Relaxed structures: ZnSe0.6875Te0.3125/In0.625Al0.1875Ga0.1875P on Zn0.5Mg0.5Se(110)

Each layer is strained to the substrate's lattice, and an alloy is one quasirandom cell.

Bulk ZnSe0.6875Te0.3125, strained in its (110) plane (11 Se, 5 Te and 16 Zn atoms), relaxed in r2SCAN+rVV10:
32
Lattice="8.1897 0 0 0 11.582 0 0 0 8.1796" pbc="T T T"
Zn 4.01 0.086 1.029
Zn 0.001 5.742 1.03
Zn 0.092 0.021 1.122
Se 2.043 4.345 1.057
Se 6.147 4.344 1.055
Zn 4.096 5.681 1.123
Se 2.054 10.133 1.057
Te 6.139 10.135 1.056
Se 0.012 1.542 3.04
Se 4.081 1.535 3.049
Zn 2.053 8.583 2.982
Zn 2.041 2.924 3.065
Zn 6.147 2.913 3.055
Se 0.019 7.152 3.054
Se 4.072 7.155 3.054
Zn 6.132 8.49 3.064
Zn 0.001 0.112 5.001
Zn 4.082 5.699 5.013
Zn 4.088 0.174 5.112
Se 2.042 4.344 5.077
Se 6.144 4.343 5.082
Zn 0.01 5.758 5.104
Te 2.051 10.133 5.084
Te 6.135 10.134 5.08
Te 0.014 1.53 7.173
Se 4.078 1.537 7.179
Zn 2.134 3.031 7.157
Zn 6.054 3.001 7.17
Se 0.024 7.144 7.171
Te 4.08 7.157 7.17
Zn 6.243 8.594 7.161
Zn 1.958 8.678 7.249

Bulk In0.625Al0.1875Ga0.1875P, strained in its (110) plane (3 Al, 3 Ga, 10 In and 16 P atoms), relaxed in r2SCAN+rVV10:
32
Lattice="8.1897 0 0 0 11.582 0 0 0 8.0253" pbc="T T T"
P 6.14 4.206 0.904
P 6.139 9.999 0.9
P 2.047 4.324 1.002
In 4.132 5.775 0.967
In 8.15 5.777 0.964
P 2.047 10.114 1
In 4.13 11.564 0.964
In 8.151 11.565 0.962
P 4.107 1.366 3.113
P 8.179 1.364 3.114
In 2.049 2.887 3.095
In 6.142 2.883 3.081
P 4.106 7.158 3.113
P 8.18 7.158 3.113
In 2.049 8.678 3.092
In 6.142 8.672 3.075
Ga 4.131 0.005 5.05
Al 8.161 0.006 5.05
P 2.048 4.554 5.041
Ga 4.132 5.8 5.049
Al 8.158 5.8 5.048
P 2.049 10.342 5.038
P 6.146 4.437 5.115
P 6.146 10.227 5.106
P 4.196 1.482 6.912
P 8.084 1.483 6.908
P 4.195 7.272 6.914
P 8.086 7.274 6.909
Ga 6.139 8.684 6.944
In 2.048 2.885 6.956
Al 6.14 2.892 6.951
In 2.047 8.677 6.954

A superlattice of the two layers (6 Al, 6 Ga, 20 In, 32 P, 22 Se, 10 Te and 32 Zn atoms), relaxed in r2SCAN:
128
Lattice="8.1897 0 0 0 11.582 0 0 0 32.4099" pbc="T T T"
Zn 0.046 0.135 0.896
Zn 4.049 0.142 0.948
Zn 4.128 5.823 0.851
Zn 8.153 5.833 0.895
Se 6.137 4.304 0.964
Te 6.141 10.1 0.999
Se 2.046 4.437 1.065
Se 2.045 10.224 1.085
Se 0.004 1.555 2.928
Se 4.069 7.142 2.934
Zn 2.042 8.585 2.949
Se 4.077 1.543 3.016
Zn 2.039 2.943 3.035
Zn 6.135 2.916 3.019
Se 0.009 7.139 3.01
Zn 6.129 8.473 3.024
Zn 8.184 0.127 4.893
Zn 4.073 5.711 4.919
Se 2.039 4.35 5.043
Se 6.137 4.358 5.023
Te 2.04 10.142 5.038
Te 6.126 10.148 5.014
Zn 4.076 0.186 5.069
Zn 0.01 5.76 5.061
Te 0.005 1.526 7.089
Se 4.073 1.542 7.131
Zn 2.124 3.029 7.112
Zn 6.051 3.004 7.104
Se 0.015 7.155 7.12
Te 4.069 7.168 7.087
Zn 6.235 8.605 7.1
Zn 1.947 8.691 7.2
Zn 0.081 0.025 9.229
Zn 4.008 0.087 9.156
Se 6.134 4.349 9.167
Se 2.031 4.35 9.183
Zn 4.084 5.69 9.224
Zn 8.176 5.747 9.155
Se 2.047 10.143 9.18
Te 6.132 10.132 9.193
Se 0 1.547 11.148
Zn 2.042 8.588 11.1
Se 4.072 1.54 11.164
Zn 2.029 2.93 11.197
Zn 6.134 2.918 11.172
Se 0.008 7.156 11.174
Se 4.06 7.155 11.166
Zn 6.12 8.488 11.21
Zn 8.176 0.086 13.083
Zn 4.08 5.692 13.122
Zn 4.09 0.147 13.194
Se 2.036 4.338 13.216
Se 6.137 4.339 13.198
Zn 8.188 5.752 13.215
Te 2.044 10.125 13.2
Te 6.13 10.114 13.248
Se 4.097 1.532 15.238
Te 8.187 1.543 15.239
Se 0.001 7.202 15.246
Te 4.099 7.223 15.247
Zn 2.141 3.044 15.331
Zn 6.049 3.054 15.335
Zn 1.952 8.716 15.415
Zn 6.246 8.717 15.459
P 2.062 4.234 17.321
P 6.139 4.246 17.331
P 2.047 10.023 17.321
P 6.153 10.035 17.354
In 4.096 11.5 17.407
In 0.011 5.691 17.457
In 0.01 11.481 17.527
In 4.095 5.676 17.581
P 4.11 1.361 19.513
In 2.056 2.88 19.469
In 6.152 2.878 19.471
P 0.004 7.17 19.527
In 2.057 8.695 19.486
In 6.15 8.687 19.498
P 0.003 1.372 19.583
P 4.108 7.186 19.598
P 2.056 4.547 21.43
Ga 4.141 0.003 21.465
Al 8.17 0.004 21.503
P 6.155 4.426 21.526
Ga 4.14 5.794 21.503
Al 8.167 5.797 21.459
P 6.157 10.223 21.539
P 2.056 10.341 21.45
P 4.204 1.481 23.327
P 8.092 1.483 23.348
P 8.094 7.264 23.326
In 2.054 2.882 23.354
Al 6.149 2.891 23.369
P 4.202 7.265 23.359
In 2.056 8.668 23.366
Ga 6.147 8.677 23.367
P 6.147 10.002 25.332
P 6.147 4.2 25.352
P 2.054 4.312 25.434
In 4.137 5.764 25.427
In 8.16 5.769 25.411
P 2.055 10.109 25.44
In 4.136 11.564 25.412
In 8.162 11.562 25.421
In 2.055 2.874 27.525
In 6.15 2.874 27.527
In 2.054 8.678 27.534
In 6.148 8.667 27.488
P 4.115 1.354 27.57
P 8.185 1.353 27.57
P 4.11 7.155 27.56
P 8.185 7.151 27.561
Ga 4.135 0.01 29.53
Al 8.165 0.01 29.518
P 2.052 4.547 29.468
Ga 4.129 5.795 29.494
Al 8.168 5.792 29.501
P 6.152 10.216 29.516
P 2.052 10.34 29.493
P 6.149 4.429 29.562
Ga 6.145 8.575 31.248
In 2.049 2.848 31.341
P 4.191 1.462 31.422
P 8.091 1.47 31.389
Al 6.14 2.86 31.371
P 4.188 7.215 31.382
P 8.101 7.211 31.399
In 2.05 8.628 31.357
